Relaxed structures from a DFT study of these cases:
- a 2-atom Cu cluster on α-cristobalite SiO2(101) with 4.9 NH2 per nm²
- a single Cu adatom on α-cristobalite SiO2(101) with 4.9 NH2 per nm²
- a 3-atom Cu cluster on α-cristobalite SiO2(101) with 4.9 NH2 per nm²
- a 4-atom Cu cluster on α-cristobalite SiO2(101) with 4.9 NH2 per nm²
- a 5-atom Cu cluster on α-cristobalite SiO2(101) with 4.9 NH2 per nm²
- a 6-atom Cu cluster on α-cristobalite SiO2(101) with 4.9 NH2 per nm²

They can include metastable forms and reference structures, such as a clean host or a free molecule. Learned potentials proposed many of the starting structures, and made any amorphous part.

A slab (CuH24N8O56Si32, net moment 1 μB), relaxed in rev-vdW-DF2 with the first 40 atoms held:
121
Lattice="12.8567 0 0 -2.0524 12.6918 0 0 0 27.6" pbc="T T F"
H 7.08 2.814 2
H 3.353 5.987 2
H -0.375 9.16 2
H 8.755 12.333 2
H 1.73 0.184 2.474
H 10.859 3.357 2.474
H 7.132 6.53 2.474
H 3.405 9.703 2.474
O 5.86 1.102 3.332
O 2.133 4.275 3.332
O 11.262 7.448 3.332
O 7.535 10.621 3.332
Si 6.589 2.542 3.355
Si 2.862 5.715 3.355
Si -0.866 8.888 3.355
Si 8.264 12.061 3.355
Si 2.254 0.294 3.843
O 9.267 0.518 3.774
Si 11.383 3.467 3.843
O 5.539 3.691 3.774
Si 7.656 6.64 3.843
O 1.812 6.864 3.774
Si 3.929 9.813 3.843
O 10.941 10.037 3.774
O 0 2.816 3.898
O 9.129 5.989 3.898
O 5.402 9.162 3.898
O 1.675 12.335 3.898
Si 5.232 0.017 4.345
O 2.383 1.84 4.29
Si 1.505 3.19 4.345
O 11.512 5.013 4.29
Si 10.634 6.363 4.345
O 7.785 8.186 4.29
Si 6.907 9.536 4.345
O 4.058 11.359 4.29
O 7.806 2.578 4.414
O 4.078 5.75 4.414
O 0.351 8.923 4.414
O 9.48 12.096 4.414
Si 9.104 1.714 4.871
O 10.414 2.674 4.892
Si 5.376 4.886 4.87
O 6.686 5.848 4.893
Si 1.648 8.062 4.869
O 2.964 9.015 4.894
Si 10.782 11.239 4.861
O -0.765 12.196 4.891
O 5.277 0.664 5.833
O 1.551 3.843 5.83
O 10.639 6.987 5.852
O 6.965 10.149 5.852
O 8.897 1.117 6.37
O 5.159 4.295 6.369
O 1.401 7.496 6.374
O 10.583 10.658 6.363
Si 4.678 0.423 7.318
O 0.131 2.199 7.325
Si 0.937 3.611 7.31
Si 10.066 6.749 7.35
Si 6.356 9.947 7.339
O 1.876 11.67 7.347
O 9.271 5.335 7.414
O 5.592 8.511 7.407
O 5.316 11.15 7.647
O 3.62 1.607 7.661
O -0.089 4.822 7.652
O 9.042 7.956 7.748
Si 9.497 1.277 7.878
Si 5.748 4.451 7.881
O 3.476 6.959 7.93
Si 2.003 7.648 7.878
Si -1.661 10.873 7.855
O 10.972 0.603 7.982
O 7.224 3.79 7.982
O -0.206 10.168 7.987
O 9.646 2.841 8.302
O 5.876 6.023 8.305
O 2.173 9.199 8.342
O -1.501 12.435 8.273
O 5.878 0.471 8.415
Si 12.483 1.083 8.397
O 2.127 3.623 8.416
O 11.269 6.809 8.442
Si 4.98 7.375 8.39
Si 1.315 10.587 8.425
Si 8.74 4.19 8.451
O 7.544 10 8.464
Si 3.429 2.73 8.838
Si 8.885 9.154 8.832
Si 5.12 12.262 8.836
O 8.505 0.51 8.923
O 4.751 3.684 8.914
Si -0.284 5.915 8.853
O 1.036 6.874 8.937
O 10.167 10.15 8.889
N -0.181 1.73 9.974
N 5.034 7.996 10.031
N 1.516 11.247 9.995
H -0.397 2.724 10.115
N 8.93 4.728 10.073
H 4.883 9.017 10.107
H 1.317 12.246 10.129
N 4.845 11.474 10.333
N 3.172 1.973 10.354
N -0.557 5.148 10.359
H 8.315 5.498 10.395
N 8.706 8.464 10.442
H 2.185 1.878 10.611
H 11.317 5.083 10.639
H 9.436 7.767 10.644
H 3.858 11.403 10.599
H 4.393 7.531 10.681
H 12.33 1.182 10.76
H 8.87 3.984 10.772
Cu 6.894 7.579 10.805
H 1.165 10.71 10.787
H 3.732 2.286 11.144
H 0.047 5.369 11.146
H 5.43 11.709 11.131
H 8.765 9.17 11.19

A slab (Cu2H24N8O56Si32), relaxed in r2SCAN+rVV10 with the first 40 atoms held:
122
Lattice="12.8567 0 0 -2.0524 12.6918 0 0 0 27.6" pbc="T T F"
H 7.08 2.814 2
H 3.353 5.987 2
H -0.375 9.16 2
H 8.755 12.333 2
H 1.73 0.184 2.474
H 10.859 3.357 2.474
H 7.132 6.53 2.474
H 3.405 9.703 2.474
O 5.86 1.102 3.332
O 2.133 4.275 3.332
O 11.262 7.448 3.332
O 7.535 10.621 3.332
Si 6.589 2.542 3.355
Si 2.862 5.715 3.355
Si -0.866 8.888 3.355
Si 8.264 12.061 3.355
Si 2.254 0.294 3.843
O 9.267 0.518 3.774
Si 11.383 3.467 3.843
O 5.539 3.691 3.774
Si 7.656 6.64 3.843
O 1.812 6.864 3.774
Si 3.929 9.813 3.843
O 10.941 10.037 3.774
O 0 2.816 3.898
O 9.129 5.989 3.898
O 5.402 9.162 3.898
O 1.675 12.335 3.898
Si 5.232 0.017 4.345
O 2.383 1.84 4.29
Si 1.505 3.19 4.345
O 11.512 5.013 4.29
Si 10.634 6.363 4.345
O 7.785 8.186 4.29
Si 6.907 9.536 4.345
O 4.058 11.359 4.29
O 7.806 2.578 4.414
O 4.078 5.75 4.414
O 0.351 8.923 4.414
O 9.48 12.096 4.414
Si 10.779 11.24 4.847
Si 9.103 1.718 4.85
O 10.406 2.676 4.867
Si 5.374 4.892 4.85
O 6.681 5.845 4.868
Si 1.651 8.065 4.854
O 2.955 9.02 4.867
O -0.773 12.192 4.867
O 5.286 0.649 5.828
O 1.542 3.817 5.829
O 10.631 6.994 5.839
O 6.938 10.188 5.814
O 8.904 1.136 6.341
O 5.155 4.326 6.347
O 10.58 10.657 6.34
O 1.472 7.494 6.356
Si 4.694 0.412 7.308
Si 0.957 3.582 7.311
Si 10.08 6.732 7.331
O 5.62 8.501 7.332
Si 6.339 9.95 7.284
O 1.867 11.684 7.324
O 0.175 2.169 7.355
O 9.307 5.314 7.36
O 3.669 1.611 7.649
O 5.3 11.12 7.647
O -0.057 4.789 7.658
Si 9.498 1.274 7.841
Si 5.754 4.467 7.842
O 9.037 7.896 7.772
Si -1.663 10.837 7.826
O 10.972 0.629 7.926
O 7.226 3.809 7.908
Si 2.05 7.664 7.86
O -0.199 10.174 7.926
O 3.529 7.024 7.989
O 9.619 2.832 8.283
O 5.895 6.019 8.298
O 2.163 9.214 8.303
O 7.573 10.013 8.331
O -1.554 12.384 8.268
O 5.879 0.428 8.409
Si 12.474 1.05 8.388
O 2.163 3.608 8.387
Si 8.737 4.181 8.366
O 11.294 6.774 8.394
Si 5.057 7.406 8.384
Si 1.308 10.59 8.379
O 8.503 0.499 8.847
Si 3.464 2.734 8.807
Si -0.248 5.917 8.811
Si 8.864 9.159 8.769
O 10.208 10.037 8.839
Si 5.134 12.247 8.819
O 4.777 3.69 8.873
O 1.062 6.872 8.872
N 5.318 8.056 9.948
N 1.478 11.245 9.941
N -0.217 1.659 9.971
N 8.875 4.767 9.975
H 12.421 2.639 10.118
H 5.107 9.044 10.083
H 1.27 12.23 10.072
H 8.281 5.554 10.203
N 3.203 2.008 10.321
N -0.505 5.21 10.335
N 4.939 11.509 10.333
N 8.487 8.692 10.415
H 7.556 8.262 10.461
H 2.24 1.905 10.617
H 12.243 1.097 10.718
H 8.771 4.064 10.696
H 11.395 5.128 10.651
H 4.96 7.532 10.735
H 1.142 10.71 10.729
H 4.001 11.442 10.705
H 9.165 8.087 10.868
H 5.644 11.66 11.046
H 3.826 2.186 11.09
H 0.138 5.37 11.091
Cu 8.322 10.43 11.331
Cu 8.087 12.434 12.244

A slab (Cu2H24N8O56Si32), relaxed in r2SCAN+rVV10 with the first 40 atoms held:
122
Lattice="12.8567 0 0 -2.0524 12.6918 0 0 0 27.6" pbc="T T F"
H 7.08 2.814 2
H 3.353 5.987 2
H -0.375 9.16 2
H 8.755 12.333 2
H 1.73 0.184 2.474
H 10.859 3.357 2.474
H 7.132 6.53 2.474
H 3.405 9.703 2.474
O 5.86 1.102 3.332
O 2.133 4.275 3.332
O 11.262 7.448 3.332
O 7.535 10.621 3.332
Si 6.589 2.542 3.355
Si 2.862 5.715 3.355
Si -0.866 8.888 3.355
Si 8.264 12.061 3.355
Si 2.254 0.294 3.843
O 9.267 0.518 3.774
Si 11.383 3.467 3.843
O 5.539 3.691 3.774
Si 7.656 6.64 3.843
O 1.812 6.864 3.774
Si 3.929 9.813 3.843
O 10.941 10.037 3.774
O 0 2.816 3.898
O 9.129 5.989 3.898
O 5.402 9.162 3.898
O 1.675 12.335 3.898
Si 5.232 0.017 4.345
O 2.383 1.84 4.29
Si 1.505 3.19 4.345
O 11.512 5.013 4.29
Si 10.634 6.363 4.345
O 7.785 8.186 4.29
Si 6.907 9.536 4.345
O 4.058 11.359 4.29
O 7.806 2.578 4.414
O 4.078 5.75 4.414
O 0.351 8.923 4.414
O 9.48 12.096 4.414
Si 9.105 1.72 4.85
Si 1.646 8.064 4.846
Si 10.778 11.239 4.848
O 10.409 2.674 4.867
Si 5.376 4.892 4.854
O 6.68 5.847 4.867
O 2.952 9.018 4.868
O -0.771 12.19 4.867
O 5.284 0.648 5.83
O 1.526 3.827 5.827
O 10.673 7.005 5.82
O 6.939 10.151 5.842
O 8.914 1.142 6.345
O 1.416 7.483 6.335
O 10.566 10.671 6.343
O 5.179 4.321 6.354
Si 4.679 0.396 7.299
O 0.173 2.157 7.333
Si 0.945 3.58 7.31
O 9.323 5.335 7.325
Si 10.095 6.758 7.302
O 5.586 8.462 7.328
Si 6.365 9.879 7.323
O 1.885 11.645 7.299
O 3.629 1.563 7.653
O -0.084 4.76 7.696
O 9.063 7.946 7.661
O 5.331 11.059 7.721
Si 9.486 1.313 7.849
Si 2.028 7.619 7.823
Si -1.714 10.835 7.843
Si 5.762 4.456 7.859
O 3.499 6.964 7.875
O -0.228 10.194 7.922
O 10.955 0.657 7.984
O 7.243 3.829 7.956
O 2.179 9.185 8.244
O 9.608 2.863 8.292
O 5.863 6.002 8.336
Si 1.294 10.532 8.309
O -1.577 12.381 8.296
O 5.865 0.42 8.402
Si 12.476 1.066 8.394
O 2.167 3.596 8.369
Si 8.76 4.242 8.379
O 11.305 6.797 8.367
Si 4.994 7.366 8.365
O 7.544 9.902 8.429
O 8.468 0.534 8.841
Si 3.453 2.71 8.797
Si -0.265 5.92 8.826
Si 8.879 9.064 8.828
Si 5.125 12.247 8.797
O 4.782 3.639 8.86
O 1.058 6.859 8.863
O 10.168 10.046 8.852
N 8.963 4.894 9.939
N 5.087 8.019 9.944
N -0.153 1.709 9.955
N 1.404 11.102 9.966
H -0.322 2.698 10.112
H 8.788 5.884 10.083
H 4.561 8.872 10.097
H 1.091 12.068 10.092
N 3.202 1.971 10.315
H 2.377 11.075 10.284
N 4.797 11.53 10.325
N -0.498 5.213 10.36
N 8.694 8.351 10.357
H 2.224 1.87 10.568
H 11.377 5.042 10.565
H 8.653 4.361 10.738
H 4.892 7.378 10.702
H 5.528 10.917 10.666
H 12.398 1.169 10.751
H 7.77 8.321 10.762
H 9.421 8.502 11.046
Cu 0.317 9.868 11.033
H 3.735 2.312 11.1
H -0.088 5.727 11.131
H 4.564 12.177 11.068
Cu -0.885 8.415 12.203

A slab (Cu2H24N8O56Si32), relaxed in r2SCAN+rVV10 with the first 40 atoms held:
122
Lattice="12.8567 0 0 -2.0524 12.6918 0 0 0 27.6" pbc="T T F"
H 7.08 2.814 2
H 3.353 5.987 2
H -0.375 9.16 2
H 8.755 12.333 2
H 1.73 0.184 2.474
H 10.859 3.357 2.474
H 7.132 6.53 2.474
H 3.405 9.703 2.474
O 5.86 1.102 3.332
O 2.133 4.275 3.332
O 11.262 7.448 3.332
O 7.535 10.621 3.332
Si 6.589 2.542 3.355
Si 2.862 5.715 3.355
Si -0.866 8.888 3.355
Si 8.264 12.061 3.355
Si 2.254 0.294 3.843
O 9.267 0.518 3.774
Si 11.383 3.467 3.843
O 5.539 3.691 3.774
Si 7.656 6.64 3.843
O 1.812 6.864 3.774
Si 3.929 9.813 3.843
O 10.941 10.037 3.774
O 0 2.816 3.898
O 9.129 5.989 3.898
O 5.402 9.162 3.898
O 1.675 12.335 3.898
Si 5.232 0.017 4.345
O 2.383 1.84 4.29
Si 1.505 3.19 4.345
O 11.512 5.013 4.29
Si 10.634 6.363 4.345
O 7.785 8.186 4.29
Si 6.907 9.536 4.345
O 4.058 11.359 4.29
O 7.806 2.578 4.414
O 4.078 5.75 4.414
O 0.351 8.923 4.414
O 9.48 12.096 4.414
Si 5.378 4.895 4.846
Si 9.104 1.717 4.856
O 10.409 2.673 4.866
O 6.681 5.847 4.866
Si 1.649 8.063 4.851
O 2.951 9.022 4.867
Si 10.778 11.238 4.852
O -0.774 12.193 4.867
O 5.223 0.658 5.832
O 1.535 3.839 5.819
O 10.67 6.997 5.825
O 6.948 10.185 5.818
O 5.183 4.322 6.344
O 1.46 7.467 6.343
O 10.583 10.664 6.35
O 8.914 1.146 6.355
Si 4.698 0.409 7.333
O 0.217 2.165 7.345
Si 0.938 3.608 7.293
Si 10.087 6.773 7.309
O 5.564 8.538 7.311
Si 6.353 9.951 7.295
O 9.332 5.345 7.368
O 1.865 11.688 7.392
O 9.057 7.966 7.65
O 5.323 11.141 7.645
O -0.108 4.777 7.653
O 3.653 1.578 7.772
Si 5.792 4.529 7.829
Si 2.048 7.626 7.843
Si 9.497 1.312 7.86
O 7.244 3.848 7.947
Si -1.691 10.824 7.851
O 10.98 0.678 7.962
O 3.525 6.989 7.963
O -0.216 10.177 7.957
O 9.609 2.865 8.293
O 2.167 3.682 8.349
O 5.922 6.08 8.251
O 2.158 9.182 8.267
O -1.562 12.378 8.289
O 5.925 0.474 8.371
Si 12.498 1.064 8.386
Si 8.758 4.239 8.403
O 11.305 6.824 8.374
Si 5.039 7.435 8.371
O 7.558 9.966 8.37
Si 1.303 10.547 8.393
Si 3.475 2.835 8.762
O 4.765 3.789 8.847
Si -0.273 5.923 8.799
Si 8.858 9.098 8.801
Si 5.157 12.263 8.813
O 8.525 0.513 8.877
O 1.061 6.844 8.865
O 10.174 10.049 8.869
N 5.248 8.078 9.932
N -0.126 1.696 9.957
N 8.939 4.857 9.982
N 1.527 11.097 9.993
H -0.315 2.684 10.099
H 8.743 5.843 10.127
H 5.117 9.073 10.091
H 1.287 12.044 10.245
N -0.518 5.183 10.317
N 8.614 8.369 10.319
N 4.905 11.479 10.308
H 2.437 1.599 10.431
N 3.23 2.244 10.401
H 3.921 11.257 10.448
H 11.362 5.015 10.545
H 7.643 8.26 10.591
H 12.357 1.167 10.733
H 8.544 4.309 10.736
H 4.947 7.546 10.734
H 1.312 10.471 10.755
H 2.943 3.016 11.003
H -0.036 5.575 11.112
H 9.18 8.668 11.097
H 5.193 12.036 11.11
Cu 4.961 1.75 11.181
Cu 6.903 1.655 12.251

A slab (Cu2H24N8O56Si32), relaxed in r2SCAN+rVV10 with the first 40 atoms held:
122
Lattice="12.8567 0 0 -2.0524 12.6918 0 0 0 27.6" pbc="T T F"
H 7.08 2.814 2
H 3.353 5.987 2
H -0.375 9.16 2
H 8.755 12.333 2
H 1.73 0.184 2.474
H 10.859 3.357 2.474
H 7.132 6.53 2.474
H 3.405 9.703 2.474
O 5.86 1.102 3.332
O 2.133 4.275 3.332
O 11.262 7.448 3.332
O 7.535 10.621 3.332
Si 6.589 2.542 3.355
Si 2.862 5.715 3.355
Si -0.866 8.888 3.355
Si 8.264 12.061 3.355
Si 2.254 0.294 3.843
O 9.267 0.518 3.774
Si 11.383 3.467 3.843
O 5.539 3.691 3.774
Si 7.656 6.64 3.843
O 1.812 6.864 3.774
Si 3.929 9.813 3.843
O 10.941 10.037 3.774
O 0 2.816 3.898
O 9.129 5.989 3.898
O 5.402 9.162 3.898
O 1.675 12.335 3.898
Si 5.232 0.017 4.345
O 2.383 1.84 4.29
Si 1.505 3.19 4.345
O 11.512 5.013 4.29
Si 10.634 6.363 4.345
O 7.785 8.186 4.29
Si 6.907 9.536 4.345
O 4.058 11.359 4.29
O 7.806 2.578 4.414
O 4.078 5.75 4.414
O 0.351 8.923 4.414
O 9.48 12.096 4.414
Si 9.105 1.721 4.849
Si 1.647 8.063 4.846
O 10.409 2.675 4.864
Si 5.376 4.894 4.851
O 6.681 5.846 4.865
O 2.951 9.018 4.865
Si 10.779 11.239 4.851
O -0.773 12.192 4.865
O 5.252 0.629 5.844
O 1.527 3.845 5.813
O 10.667 7.004 5.822
O 6.952 10.163 5.827
O 8.911 1.154 6.345
O 1.431 7.466 6.33
O 5.176 4.332 6.354
O 10.588 10.677 6.356
Si 4.665 0.408 7.33
O 0.158 2.203 7.33
Si 0.921 3.628 7.284
O 9.276 5.385 7.344
Si 10.065 6.795 7.299
O 5.53 8.544 7.326
Si 6.333 9.949 7.296
O 1.831 11.684 7.369
O -0.101 4.823 7.634
O 9.056 8.009 7.63
O 5.346 11.179 7.622
O 3.639 1.613 7.673
Si 2.02 7.641 7.825
Si 9.466 1.347 7.853
Si 5.752 4.515 7.856
O 3.489 6.991 7.936
Si -1.736 10.866 7.871
O 10.941 0.705 7.993
O 7.218 3.864 7.979
O -0.265 10.217 8.043
O 2.152 9.21 8.201
O 9.592 2.905 8.268
O 2.149 3.675 8.335
O 5.866 6.069 8.29
O -1.606 12.42 8.294
O 5.846 0.427 8.432
Si 12.461 1.111 8.391
Si 8.737 4.274 8.392
O 11.267 6.824 8.379
Si 4.992 7.432 8.374
O 7.513 9.961 8.401
Si 1.275 10.555 8.379
Si 3.438 2.795 8.759
Si -0.292 5.946 8.796
Si 8.831 9.109 8.806
Si 5.127 12.269 8.81
O 8.456 0.581 8.851
O 4.745 3.736 8.866
O 1.024 6.895 8.861
O 10.121 10.093 8.88
N -0.145 1.768 9.948
N 5.155 8.084 9.941
N 8.953 4.908 9.96
N 1.423 11.092 10.03
H -0.376 2.749 10.088
H 8.749 5.894 10.104
H 4.842 9.041 10.081
N 3.101 2.11 10.32
N -0.534 5.201 10.308
N 8.589 8.36 10.314
N 4.875 11.463 10.288
H 2.087 1.986 10.422
H 2.249 10.713 10.489
H 11.35 5.081 10.57
H 7.623 8.267 10.606
H 0.63 10.826 10.607
H 12.408 1.229 10.748
H 8.618 4.366 10.744
H 4.874 7.514 10.726
Cu 3.881 0.324 10.837
H 5.713 11.162 10.77
H 4.266 11.94 10.974
H 3.426 2.679 11.095
H 0.02 5.502 11.095
H 9.194 8.579 11.088
Cu 5.033 0.056 12.778

A slab (Cu2H24N8O56Si32), relaxed in r2SCAN+rVV10 with the first 40 atoms held:
122
Lattice="12.8567 0 0 -2.0524 12.6918 0 0 0 27.6" pbc="T T F"
H 7.08 2.814 2
H 3.353 5.987 2
H -0.375 9.16 2
H 8.755 12.333 2
H 1.73 0.184 2.474
H 10.859 3.357 2.474
H 7.132 6.53 2.474
H 3.405 9.703 2.474
O 5.86 1.102 3.332
O 2.133 4.275 3.332
O 11.262 7.448 3.332
O 7.535 10.621 3.332
Si 6.589 2.542 3.355
Si 2.862 5.715 3.355
Si -0.866 8.888 3.355
Si 8.264 12.061 3.355
Si 2.254 0.294 3.843
O 9.267 0.518 3.774
Si 11.383 3.467 3.843
O 5.539 3.691 3.774
Si 7.656 6.64 3.843
O 1.812 6.864 3.774
Si 3.929 9.813 3.843
O 10.941 10.037 3.774
O 0 2.816 3.898
O 9.129 5.989 3.898
O 5.402 9.162 3.898
O 1.675 12.335 3.898
Si 5.232 0.017 4.345
O 2.383 1.84 4.29
Si 1.505 3.19 4.345
O 11.512 5.013 4.29
Si 10.634 6.363 4.345
O 7.785 8.186 4.29
Si 6.907 9.536 4.345
O 4.058 11.359 4.29
O 7.806 2.578 4.414
O 4.078 5.75 4.414
O 0.351 8.923 4.414
O 9.48 12.096 4.414
Si 9.104 1.72 4.846
Si 1.648 8.067 4.841
Si 10.778 11.239 4.847
O 10.409 2.673 4.867
Si 5.378 4.892 4.855
O 6.681 5.848 4.865
O 2.954 9.018 4.866
O -0.773 12.192 4.865
O 5.278 0.629 5.837
O 1.493 3.825 5.837
O 10.673 7.007 5.816
O 6.958 10.151 5.843
O 8.895 1.14 6.337
O 1.424 7.475 6.322
O 10.566 10.662 6.336
O 5.203 4.313 6.355
Si 4.719 0.335 7.319
O 0.236 2.065 7.313
Si 0.969 3.507 7.331
O 9.396 5.263 7.308
Si 10.118 6.712 7.294
O 5.684 8.399 7.307
Si 6.419 9.837 7.33
O 1.964 11.572 7.333
O 3.658 1.484 7.707
O 9.066 7.859 7.697
Si 9.509 1.259 7.827
O -0.1 4.607 7.848
O 3.568 6.941 7.78
Si 2.089 7.574 7.789
O -0.18 10.153 7.834
Si -1.67 10.77 7.824
O 5.36 10.981 7.76
O 10.983 0.602 7.882
O 7.289 3.802 7.941
Si 5.801 4.422 7.857
O 9.641 2.798 8.314
O 11.36 6.762 8.322
Si 5.041 7.331 8.341
O 2.208 9.12 8.269
Si 1.319 10.468 8.333
O -1.547 12.31 8.318
O 5.934 0.39 8.39
Si 12.492 0.98 8.352
O 2.213 3.538 8.359
Si 8.809 4.19 8.37
O 5.896 5.957 8.364
O 7.604 9.864 8.429
O 8.53 0.454 8.832
Si 3.497 2.663 8.815
O 4.834 3.581 8.848
Si -0.228 5.906 8.822
O 1.169 6.706 8.787
Si 8.922 9.007 8.844
O 10.227 9.961 8.826
Si 5.166 12.192 8.814
N -0.228 1.62 9.935
N 9.025 4.86 9.927
N 5.071 8.011 9.908
H 4.555 8.877 10.018
N 1.339 11.035 9.984
H 12.128 2.484 10.103
H 8.822 5.849 10.055
H 0.968 11.978 10.107
N 3.231 2.003 10.361
N 8.761 8.321 10.385
H 2.288 11.039 10.362
N 4.82 11.518 10.351
N -0.582 5.531 10.481
H 2.262 1.918 10.643
H 11.328 5.166 10.602
H 12.441 0.976 10.693
H 8.679 4.34 10.721
H 4.836 7.397 10.675
H 5.538 10.919 10.742
H 7.859 8.315 10.836
Cu 0.306 9.569 10.945
H 0.085 4.953 10.982
H 9.533 8.424 11.033
H 3.814 2.284 11.132
H 4.523 12.17 11.065
Cu -0.438 7.476 11.186

A slab (Cu2H24N8O56Si32), relaxed in r2SCAN+rVV10 with the first 40 atoms held:
122
Lattice="12.8567 0 0 -2.0524 12.6918 0 0 0 27.6" pbc="T T F"
H 7.08 2.814 2
H 3.353 5.987 2
H -0.375 9.16 2
H 8.755 12.333 2
H 1.73 0.184 2.474
H 10.859 3.357 2.474
H 7.132 6.53 2.474
H 3.405 9.703 2.474
O 5.86 1.102 3.332
O 2.133 4.275 3.332
O 11.262 7.448 3.332
O 7.535 10.621 3.332
Si 6.589 2.542 3.355
Si 2.862 5.715 3.355
Si -0.866 8.888 3.355
Si 8.264 12.061 3.355
Si 2.254 0.294 3.843
O 9.267 0.518 3.774
Si 11.383 3.467 3.843
O 5.539 3.691 3.774
Si 7.656 6.64 3.843
O 1.812 6.864 3.774
Si 3.929 9.813 3.843
O 10.941 10.037 3.774
O 0 2.816 3.898
O 9.129 5.989 3.898
O 5.402 9.162 3.898
O 1.675 12.335 3.898
Si 5.232 0.017 4.345
O 2.383 1.84 4.29
Si 1.505 3.19 4.345
O 11.512 5.013 4.29
Si 10.634 6.363 4.345
O 7.785 8.186 4.29
Si 6.907 9.536 4.345
O 4.058 11.359 4.29
O 7.806 2.578 4.414
O 4.078 5.75 4.414
O 0.351 8.923 4.414
O 9.48 12.096 4.414
Si 9.102 1.72 4.849
Si 5.378 4.896 4.844
Si 1.648 8.064 4.85
O 10.41 2.669 4.867
O 6.681 5.848 4.864
O 2.951 9.019 4.864
Si 10.778 11.237 4.853
O -0.776 12.195 4.864
O 5.243 0.634 5.839
O 1.559 3.816 5.832
O 10.667 7.001 5.823
O 6.944 10.178 5.822
O 8.875 1.16 6.347
O 5.186 4.325 6.341
O 1.446 7.467 6.337
O 10.584 10.662 6.348
Si 4.666 0.392 7.323
O 0.18 2.179 7.337
Si 0.945 3.603 7.302
O 9.303 5.348 7.331
Si 10.072 6.772 7.301
O 5.534 8.546 7.31
Si 6.339 9.949 7.295
O 1.819 11.684 7.378
O -0.08 4.799 7.631
O 5.329 11.16 7.641
O 3.652 1.598 7.704
O 9.044 7.963 7.651
Si 9.451 1.326 7.848
Si 5.766 4.531 7.836
Si 2.03 7.638 7.835
O 10.925 0.672 7.93
Si -1.71 10.834 7.858
O 7.223 3.86 7.982
O 3.501 6.984 7.951
O -0.237 10.197 7.985
O 2.161 9.195 8.238
Si 12.436 1.069 8.343
O 9.583 2.874 8.295
O 5.894 6.084 8.259
O -1.606 12.402 8.259
O 5.867 0.441 8.402
O 2.133 3.63 8.41
Si 8.746 4.261 8.392
O 11.279 6.796 8.376
Si 5.008 7.438 8.365
O 7.529 9.951 8.384
Si 1.289 10.55 8.415
Si 3.464 2.788 8.773
O 4.737 3.781 8.839
Si -0.278 5.924 8.792
Si 8.844 9.095 8.804
Si 5.125 12.267 8.813
O 8.479 0.542 8.876
O 1.039 6.868 8.862
O 10.141 10.062 8.857
N 12.549 1.733 9.943
N 5.198 8.09 9.927
H -0.417 2.748 10.001
N 8.967 4.912 9.951
N 1.53 11.065 10.024
H 8.792 5.905 10.088
H 5.007 9.078 10.064
N 3.252 2.073 10.347
N -0.527 5.159 10.295
N 8.617 8.365 10.326
N 4.87 11.533 10.325
H 0.849 11.719 10.437
H 3.953 1.362 10.544
H 11.944 1.303 10.634
H 11.354 5.068 10.562
H 7.649 8.263 10.609
H 3.905 11.474 10.629
H 8.636 4.388 10.747
H 4.877 7.557 10.722
H 1.604 10.299 10.684
Cu 1.492 1.114 10.764
H 3.306 2.743 11.111
H 0.035 5.441 11.083
H 9.189 8.688 11.093
H 5.498 11.719 11.089
Cu -0.758 12.168 12.31
